Relaxed structures: AuSe2Br6

Hydrostatic pressure was applied to AuSe2Br6. The atoms and the lattice relaxed at each pressure.

AuSe2Br6 (P-1), relaxed in rev-vdW-DF2 (VASP):
{"group": "P-1", "cell": {"a": 4.32, "b": 7.565, "c": 8.807, "alpha": 103.18, "beta": 99.38, "gamma": 91.27}, "sites": [["Au", "1a", 0, 0, 0], ["Br", "2i", 0.0921, 0.5013, 0.209], ["Br", "2i", 0.2638, 0.1962, 0.4761], ["Br", "2i", 0.317, 0.1484, 0.8335], ["Se", "2i", 0.355, 0.2318, 0.2257]]}

AuSe2Br6 (P-1), at 1 GPa, relaxed in rev-vdW-DF2 (VASP):
{"group": "P-1", "cell": {"a": 4.136, "b": 7.542, "c": 8.727, "alpha": 103.62, "beta": 101.26, "gamma": 91.01}, "sites": [["Au", "1a", 0, 0, 0], ["Br", "2i", 0.0876, 0.502, 0.2081], ["Br", "2i", 0.2588, 0.1978, 0.4802], ["Br", "2i", 0.3152, 0.1577, 0.8343], ["Se", "2i", 0.3677, 0.2344, 0.232]]}

AuSe2Br6 (P-1), at 2 GPa, relaxed in r2SCAN+D3(BJ) (VASP) (doubtful):
{"group": "P-1", "cell": {"a": 4.024, "b": 7.569, "c": 8.648, "alpha": 103.79, "beta": 101.61, "gamma": 90.85}, "sites": [["Au", "1a", 0, 0, 0], ["Br", "2i", 0.0925, 0.4971, 0.2083], ["Br", "2i", 0.2563, 0.1991, 0.4805], ["Br", "2i", 0.3071, 0.1613, 0.8347], ["Se", "2i", 0.3678, 0.2338, 0.2349]]}

AuSe2Br6 (P-1), at 2 GPa, relaxed in rev-vdW-DF2 (VASP):
{"group": "P-1", "cell": {"a": 4.028, "b": 7.506, "c": 8.672, "alpha": 104.04, "beta": 102.47, "gamma": 90.99}, "sites": [["Au", "1a", 0, 0, 0], ["Br", "2i", 0.0828, 0.502, 0.2074], ["Br", "2i", 0.2561, 0.1983, 0.4829], ["Br", "2i", 0.3159, 0.164, 0.8357], ["Se", "2i", 0.3774, 0.2365, 0.2369]]}

AuSe2Br6 (P-1), at 3 GPa, relaxed in r2SCAN+D3(BJ) (VASP) (doubtful):
{"group": "P-1", "cell": {"a": 3.948, "b": 7.528, "c": 8.599, "alpha": 104.14, "beta": 102.35, "gamma": 90.85}, "sites": [["Au", "1a", 0, 0, 0], ["Br", "2i", 0.0892, 0.4973, 0.2078], ["Br", "2i", 0.2554, 0.1994, 0.4825], ["Br", "2i", 0.3079, 0.1654, 0.8353], ["Se", "2i", 0.3752, 0.2352, 0.238]]}

AuSe2Br6 (P-1), at 3 GPa, relaxed in rev-vdW-DF2 (VASP):
{"group": "P-1", "cell": {"a": 3.954, "b": 7.465, "c": 8.624, "alpha": 75.05, "beta": 76.81, "gamma": 88.93}, "sites": [["Au", "1a", 0, 0, 0], ["Br", "2i", 0.1282, 0.502, 0.7932], ["Br", "2i", 0.2304, 0.1984, 0.5152], ["Br", "2i", 0.4806, 0.8315, 0.837], ["Se", "2i", 0.1449, 0.7615, 0.2408]]}

AuSe2Br6 (P-1), at 4 GPa, relaxed in r2SCAN+D3(BJ) (VASP) (doubtful):
{"group": "P-1", "cell": {"a": 3.89, "b": 7.489, "c": 8.556, "alpha": 104.49, "beta": 102.89, "gamma": 90.85}, "sites": [["Au", "1a", 0, 0, 0], ["Br", "2i", 0.0863, 0.4976, 0.2072], ["Br", "2i", 0.2552, 0.1996, 0.484], ["Br", "2i", 0.3087, 0.1684, 0.8356], ["Se", "2i", 0.3817, 0.2365, 0.2405]]}

AuSe2Br6 (P-1), at 4 GPa, relaxed in rev-vdW-DF2 (VASP):
{"group": "P-1", "cell": {"a": 3.899, "b": 7.42, "c": 8.536, "alpha": 74.49, "beta": 77.65, "gamma": 88.78}, "sites": [["Au", "1a", 0, 0, 0], ["Br", "2i", 0.1322, 0.5022, 0.7937], ["Br", "2i", 0.2334, 0.1981, 0.5138], ["Br", "2i", 0.4818, 0.8278, 0.8388], ["Se", "2i", 0.1482, 0.7592, 0.2445]]}
